Relaxed structures: Fm-3m Ba2MgWO6(100) on Fm-3m BaO(100)

1 cell of Ba2MgWO6(100) on 2 of BaO(100), with [01-1] along [001]; the film is strained by −3.4% and −3.4% in the plane and +3.3% along its normal. The learned potential PET-MAD placed the film on the substrate, for up to three pairs of terminations. DFT then relaxed up to 6 Å on each side of the interface, with the rest of the substrate held and the rest of the film rigid, and the same atoms of each slab alone.

The interface (24 Ba, 5 Mg, 44 O and 5 W atoms), relaxed in r2SCAN+rVV10:
78
Lattice="3.9007 3.9007 0 -3.9007 3.9007 0 0 0 51.2" pbc="T T F"
Ba -0.001 3.9 6.825
Ba 3.9 3.9 6.825
O -1.955 5.843 6.963
O 1.946 5.843 6.963
O -0.007 3.905 9.497
O 3.893 3.905 9.497
Ba -1.947 1.954 9.555
Ba 1.953 1.954 9.555
Ba 0 0 12.335
O -1.95 1.95 12.335
O 1.95 1.95 12.335
Ba 0 3.901 12.335
O 0 0 15.093
Ba -1.95 1.95 15.093
Ba 1.95 1.95 15.093
O 0 3.901 15.093
Ba 0 0 17.851
O -1.95 1.95 17.851
O 1.95 1.95 17.851
Ba 0 3.901 17.851
Ba -1.949 1.951 20.62
O -0.004 3.906 20.606
O 3.899 3.901 20.607
Ba -1.948 5.852 20.576
O -1.948 1.952 23.207
Ba -3.898 3.902 23.401
Ba 0.001 3.903 23.402
O 1.952 1.952 23.462
Mg -1.949 1.952 25.31
O 0.057 1.948 25.44
O 1.949 3.847 25.44
O -1.945 3.957 25.439
O -0.053 5.856 25.439
W 1.952 1.952 25.456
O 1.953 1.952 27.387
Ba 0.002 0.001 27.539
Ba 0.001 3.902 27.539
O -1.949 1.952 27.687
W -1.949 1.952 29.619
O -0.046 1.958 29.622
Mg 1.952 1.952 29.64
O -1.954 3.855 29.622
O 1.958 3.95 29.623
O 0.05 5.847 29.623
O -1.948 1.953 31.572
Ba 0.002 0.001 31.709
Ba 0.002 3.901 31.708
O 1.953 1.953 31.845
O 0.052 1.895 33.795
Mg -1.948 1.953 33.793
W 1.953 1.953 33.794
O 1.893 3.853 33.796
O -1.89 3.954 33.796
O -0.048 5.912 33.794
O 1.952 1.953 35.744
Ba -3.899 3.901 35.88
Ba 0.002 3.902 35.88
O -1.948 1.953 36.017
W -1.948 1.953 37.965
O -0.048 2.011 37.965
Mg 1.953 1.953 37.965
O -2.008 3.853 37.968
O 2.011 3.954 37.967
O 0.052 5.795 37.966
O -1.948 1.952 39.892
Ba 0.003 0.002 40.05
Ba 0.003 3.903 40.05
O 1.952 1.952 40.207
W 1.952 1.952 42.147
O 0.055 1.928 42.165
O 1.93 3.848 42.167
O -1.926 3.955 42.165
O -0.051 5.873 42.165
Mg -1.949 1.952 42.31
O -1.949 5.851 44.107
Ba -3.897 3.901 44.2
Ba 0.003 3.903 44.2
O 1.948 5.851 44.391

The strained slab of Fm-3m Ba2MgWO6(100) alone (10 Ba, 5 Mg, 30 O and 5 W atoms), relaxed in r2SCAN+rVV10:
50
Lattice="3.9007 3.9007 0 -3.9007 3.9007 0 0 0 32" pbc="T T F"
Mg -1.947 1.952 6.516
O 0.091 1.952 6.531
O 1.953 3.814 6.529
O -1.947 3.991 6.53
O -0.085 5.852 6.529
W -1.947 5.853 6.716
Ba -3.898 3.903 8.578
Ba 0.003 3.902 8.578
O -1.947 5.853 8.554
O -1.948 1.952 8.753
W -1.948 1.952 10.698
O -0.047 1.957 10.706
O -1.953 3.853 10.705
O 1.958 3.952 10.707
O 0.052 5.848 10.706
Mg 1.953 1.952 10.771
O -1.948 1.954 12.651
Ba 0.002 0.002 12.787
Ba 0.003 3.902 12.787
O 1.953 1.954 12.924
O 0.053 1.895 14.873
Mg -1.947 1.953 14.872
W 1.953 1.953 14.873
O 1.894 3.854 14.874
O -1.889 3.955 14.874
O -0.048 5.912 14.873
O 1.953 1.954 16.823
Ba -3.898 3.902 16.959
Ba 0.002 3.902 16.959
O -1.947 1.953 17.096
W -1.947 1.953 19.044
O -0.047 2.011 19.044
Mg 1.953 1.953 19.044
O -2.007 3.854 19.046
O 2.011 3.955 19.046
O 0.053 5.796 19.045
O -1.948 1.952 20.971
Ba 0.003 0.002 21.129
Ba 0.003 3.903 21.129
O 1.953 1.953 21.286
O 0.056 1.929 23.244
W 1.953 1.953 23.226
O 1.93 3.849 23.245
O -1.925 3.956 23.243
O -0.051 5.874 23.244
Mg -1.949 1.952 23.389
O -1.948 5.852 25.186
Ba -3.896 3.902 25.279
Ba 0.004 3.904 25.279
O 1.949 5.851 25.47
